Relaxed structures from a DFT study of C2H6 adsorbed on Pt(111)

They can include metastable forms and reference structures, such as a clean host or a free molecule. Learned potentials proposed many of the starting structures, and made any amorphous part.

A slab (C2H6Pt76), relaxed in rev-vdW-DF2 with the first 38 atoms held:
84
Lattice="12.1874 0 0 -6.0937 10.5546 0 0 0 25" pbc="T T F"
Pt 0 0 6
Pt 4.811 0.555 6
Pt 9.622 1.111 6
Pt 2.245 1.667 6
Pt 7.056 2.222 6
Pt -0.321 2.777 6
Pt 4.49 3.333 6
Pt 9.301 3.889 6
Pt 1.924 4.444 6
Pt 6.735 5 6
Pt -0.641 5.555 6
Pt 4.169 6.111 6
Pt -3.207 6.666 6
Pt 1.604 7.222 6
Pt 6.414 7.777 6
Pt -0.962 8.333 6
Pt 3.849 8.888 6
Pt -3.528 9.444 6
Pt 1.283 9.999 6
Pt 3.207 0.37 8.283
Pt 8.018 0.926 8.283
Pt 0.641 1.481 8.283
Pt 5.452 2.037 8.283
Pt 10.263 2.592 8.283
Pt 2.886 3.148 8.283
Pt 7.697 3.703 8.283
Pt 0.321 4.259 8.283
Pt 5.132 4.814 8.283
Pt -2.245 5.37 8.283
Pt 2.566 5.925 8.283
Pt 7.377 6.481 8.283
Pt 0 7.036 8.283
Pt 4.811 7.592 8.283
Pt -2.566 8.147 8.283
Pt 2.245 8.703 8.283
Pt -5.132 9.258 8.283
Pt -0.321 9.814 8.283
Pt 4.49 10.369 8.283
Pt 1.607 0.182 10.543
Pt 6.418 0.739 10.543
Pt 11.229 1.293 10.544
Pt 3.852 1.849 10.543
Pt 8.661 2.406 10.541
Pt 1.285 2.959 10.544
Pt 6.096 3.516 10.543
Pt -1.281 4.071 10.543
Pt 3.53 4.625 10.543
Pt 8.341 5.183 10.544
Pt 0.965 5.736 10.543
Pt 5.775 6.292 10.542
Pt -1.6 6.849 10.543
Pt 3.211 7.404 10.544
Pt -4.165 7.96 10.542
Pt 0.645 8.514 10.544
Pt 5.455 9.071 10.545
Pt -1.919 9.627 10.542
Pt 2.89 10.181 10.544
Pt 0.012 0.013 12.838
Pt 4.818 0.563 12.838
Pt 9.627 1.122 12.832
Pt 2.256 1.676 12.837
Pt 7.064 2.229 12.838
Pt -0.312 2.788 12.838
Pt 4.499 3.339 12.838
Pt 9.309 3.896 12.838
Pt 1.933 4.452 12.838
Pt 6.744 5.005 12.838
Pt -0.634 5.562 12.838
Pt 4.179 6.114 12.837
Pt -3.197 6.672 12.838
Pt 1.608 7.226 12.837
Pt 6.427 7.778 12.831
Pt -0.955 8.339 12.838
Pt 3.851 8.891 12.84
Pt -3.518 9.449 12.836
Pt 1.286 10.007 12.836
H 3.962 8.899 15.237
H 5.954 10.473 15.322
H 6.348 8.931 16.114
C 4.225 9.447 16.17
C 5.701 9.819 16.183
H 3.576 10.334 16.212
H 3.96 8.784 17.007
H 5.975 10.373 17.094

A slab (C2H6Pt76), relaxed in rev-vdW-DF2 with the first 38 atoms held:
84
Lattice="12.1874 0 0 -6.0937 10.5546 0 0 0 25" pbc="T T F"
Pt 0 0 6
Pt 4.811 0.555 6
Pt 9.622 1.111 6
Pt 2.245 1.667 6
Pt 7.056 2.222 6
Pt -0.321 2.777 6
Pt 4.49 3.333 6
Pt 9.301 3.889 6
Pt 1.924 4.444 6
Pt 6.735 5 6
Pt -0.641 5.555 6
Pt 4.169 6.111 6
Pt -3.207 6.666 6
Pt 1.604 7.222 6
Pt 6.414 7.777 6
Pt -0.962 8.333 6
Pt 3.849 8.888 6
Pt -3.528 9.444 6
Pt 1.283 9.999 6
Pt 3.207 0.37 8.283
Pt 8.018 0.926 8.283
Pt 0.641 1.481 8.283
Pt 5.452 2.037 8.283
Pt 10.263 2.592 8.283
Pt 2.886 3.148 8.283
Pt 7.697 3.703 8.283
Pt 0.321 4.259 8.283
Pt 5.132 4.814 8.283
Pt -2.245 5.37 8.283
Pt 2.566 5.925 8.283
Pt 7.377 6.481 8.283
Pt 0 7.036 8.283
Pt 4.811 7.592 8.283
Pt -2.566 8.147 8.283
Pt 2.245 8.703 8.283
Pt -5.132 9.258 8.283
Pt -0.321 9.814 8.283
Pt 4.49 10.369 8.283
Pt 1.607 0.183 10.543
Pt 6.418 0.738 10.544
Pt 11.228 1.293 10.545
Pt 3.853 1.849 10.543
Pt 8.663 2.405 10.543
Pt 1.287 2.96 10.542
Pt 6.097 3.516 10.543
Pt -1.281 4.072 10.542
Pt 3.531 4.626 10.543
Pt 8.34 5.183 10.543
Pt 0.964 5.736 10.544
Pt 5.775 6.293 10.543
Pt -1.602 6.849 10.544
Pt 3.209 7.402 10.541
Pt -4.166 7.96 10.544
Pt 0.645 8.514 10.543
Pt 5.456 9.071 10.544
Pt -1.92 9.626 10.543
Pt 2.889 10.182 10.543
Pt 0.014 0.003 12.84
Pt 4.818 0.562 12.838
Pt 9.623 1.121 12.839
Pt 2.255 1.676 12.836
Pt 7.06 2.23 12.838
Pt -0.31 2.791 12.831
Pt 4.498 3.34 12.838
Pt 9.309 3.899 12.837
Pt 1.934 4.452 12.838
Pt 6.743 5.005 12.838
Pt -0.633 5.564 12.838
Pt 4.178 6.116 12.838
Pt -3.199 6.673 12.838
Pt 1.611 7.228 12.838
Pt 6.424 7.779 12.838
Pt -0.954 8.339 12.838
Pt 3.855 8.889 12.832
Pt -3.516 9.448 12.837
Pt 1.287 10.004 12.836
H 12.051 0.001 15.267
H 9.756 1.089 15.28
H 3.618 10.093 16.148
C 10.143 0.55 16.173
C 11.664 0.52 16.172
H -0.091 1.532 16.169
H 5.971 10.531 17.041
H 9.743 1.074 17.054

A slab (C2H6Pt76), relaxed in rev-vdW-DF2 with the first 38 atoms held:
84
Lattice="12.1874 0 0 -6.0937 10.5546 0 0 0 25" pbc="T T F"
Pt 0 0 6
Pt 4.811 0.555 6
Pt 9.622 1.111 6
Pt 2.245 1.667 6
Pt 7.056 2.222 6
Pt -0.321 2.777 6
Pt 4.49 3.333 6
Pt 9.301 3.889 6
Pt 1.924 4.444 6
Pt 6.735 5 6
Pt -0.641 5.555 6
Pt 4.169 6.111 6
Pt -3.207 6.666 6
Pt 1.604 7.222 6
Pt 6.414 7.777 6
Pt -0.962 8.333 6
Pt 3.849 8.888 6
Pt -3.528 9.444 6
Pt 1.283 9.999 6
Pt 3.207 0.37 8.283
Pt 8.018 0.926 8.283
Pt 0.641 1.481 8.283
Pt 5.452 2.037 8.283
Pt 10.263 2.592 8.283
Pt 2.886 3.148 8.283
Pt 7.697 3.703 8.283
Pt 0.321 4.259 8.283
Pt 5.132 4.814 8.283
Pt -2.245 5.37 8.283
Pt 2.566 5.925 8.283
Pt 7.377 6.481 8.283
Pt 0 7.036 8.283
Pt 4.811 7.592 8.283
Pt -2.566 8.147 8.283
Pt 2.245 8.703 8.283
Pt -5.132 9.258 8.283
Pt -0.321 9.814 8.283
Pt 4.49 10.369 8.283
Pt 1.606 0.183 10.544
Pt 6.417 0.736 10.541
Pt 11.228 1.294 10.544
Pt 3.852 1.848 10.543
Pt 8.664 2.405 10.544
Pt 1.287 2.96 10.543
Pt 6.097 3.516 10.543
Pt -1.279 4.071 10.543
Pt 3.532 4.627 10.544
Pt 8.342 5.182 10.545
Pt 0.967 5.737 10.543
Pt 5.777 6.293 10.544
Pt -1.599 6.849 10.542
Pt 3.211 7.405 10.543
Pt -4.168 7.961 10.542
Pt 0.645 8.514 10.543
Pt 5.454 9.072 10.543
Pt -1.922 9.625 10.544
Pt 2.889 10.182 10.543
Pt 0.009 0.007 12.838
Pt 4.819 0.562 12.838
Pt 9.631 1.114 12.838
Pt 2.253 1.673 12.838
Pt 7.063 2.224 12.832
Pt -0.308 2.783 12.837
Pt 4.495 3.338 12.836
Pt 9.315 3.891 12.839
Pt 1.932 4.451 12.838
Pt 6.737 5.01 12.84
Pt -0.631 5.565 12.836
Pt 4.173 6.119 12.838
Pt -3.196 6.68 12.831
Pt 1.612 7.229 12.838
Pt 6.423 7.788 12.837
Pt -0.952 8.341 12.838
Pt 3.857 8.895 12.838
Pt -3.519 9.453 12.838
Pt 1.291 10.005 12.838
H 9.167 3.909 15.295
H 6.873 5 15.256
H -2.972 5.485 16.117
H 6.829 3.497 16.203
C 7.262 4.508 16.175
C 8.784 4.475 16.172
H 6.865 5.077 17.029
H 9.185 3.978 17.068

A slab (C2H6Pt76), relaxed in rev-vdW-DF2 with the first 38 atoms held:
84
Lattice="12.1874 0 0 -6.0937 10.5546 0 0 0 25" pbc="T T F"
Pt 0 0 6
Pt 4.811 0.555 6
Pt 9.622 1.111 6
Pt 2.245 1.667 6
Pt 7.056 2.222 6
Pt -0.321 2.777 6
Pt 4.49 3.333 6
Pt 9.301 3.889 6
Pt 1.924 4.444 6
Pt 6.735 5 6
Pt -0.641 5.555 6
Pt 4.169 6.111 6
Pt -3.207 6.666 6
Pt 1.604 7.222 6
Pt 6.414 7.777 6
Pt -0.962 8.333 6
Pt 3.849 8.888 6
Pt -3.528 9.444 6
Pt 1.283 9.999 6
Pt 3.207 0.37 8.283
Pt 8.018 0.926 8.283
Pt 0.641 1.481 8.283
Pt 5.452 2.037 8.283
Pt 10.263 2.592 8.283
Pt 2.886 3.148 8.283
Pt 7.697 3.703 8.283
Pt 0.321 4.259 8.283
Pt 5.132 4.814 8.283
Pt -2.245 5.37 8.283
Pt 2.566 5.925 8.283
Pt 7.377 6.481 8.283
Pt 0 7.036 8.283
Pt 4.811 7.592 8.283
Pt -2.566 8.147 8.283
Pt 2.245 8.703 8.283
Pt -5.132 9.258 8.283
Pt -0.321 9.814 8.283
Pt 4.49 10.369 8.283
Pt 1.606 0.183 10.544
Pt 6.417 0.736 10.541
Pt 11.229 1.294 10.544
Pt 3.852 1.848 10.543
Pt 8.664 2.405 10.544
Pt 1.287 2.96 10.543
Pt 6.097 3.516 10.543
Pt -1.28 4.071 10.544
Pt 3.532 4.627 10.544
Pt 8.342 5.181 10.545
Pt 0.967 5.737 10.543
Pt 5.776 6.293 10.543
Pt -1.599 6.848 10.542
Pt 3.211 7.404 10.543
Pt -4.168 7.961 10.542
Pt 0.645 8.514 10.544
Pt 5.454 9.071 10.543
Pt -1.922 9.625 10.544
Pt 2.889 10.181 10.543
Pt 0.009 0.006 12.838
Pt 4.819 0.562 12.838
Pt 9.632 1.113 12.837
Pt 2.254 1.672 12.838
Pt 7.062 2.223 12.831
Pt -0.308 2.782 12.837
Pt 4.495 3.338 12.836
Pt 9.315 3.892 12.841
Pt 1.932 4.451 12.838
Pt 6.737 5.009 12.838
Pt -0.63 5.565 12.836
Pt 4.174 6.118 12.838
Pt -3.197 6.679 12.832
Pt 1.613 7.229 12.838
Pt 6.423 7.786 12.838
Pt -0.952 8.34 12.838
Pt 3.857 8.894 12.838
Pt -3.519 9.452 12.838
Pt 1.292 10.005 12.838
H 9.184 3.845 15.23
H 6.888 4.927 15.333
H 6.851 3.321 16.094
C 7.281 4.33 16.183
C 8.802 4.3 16.172
H -2.952 5.309 16.236
H 9.209 3.696 16.997
H 6.888 4.79 17.102
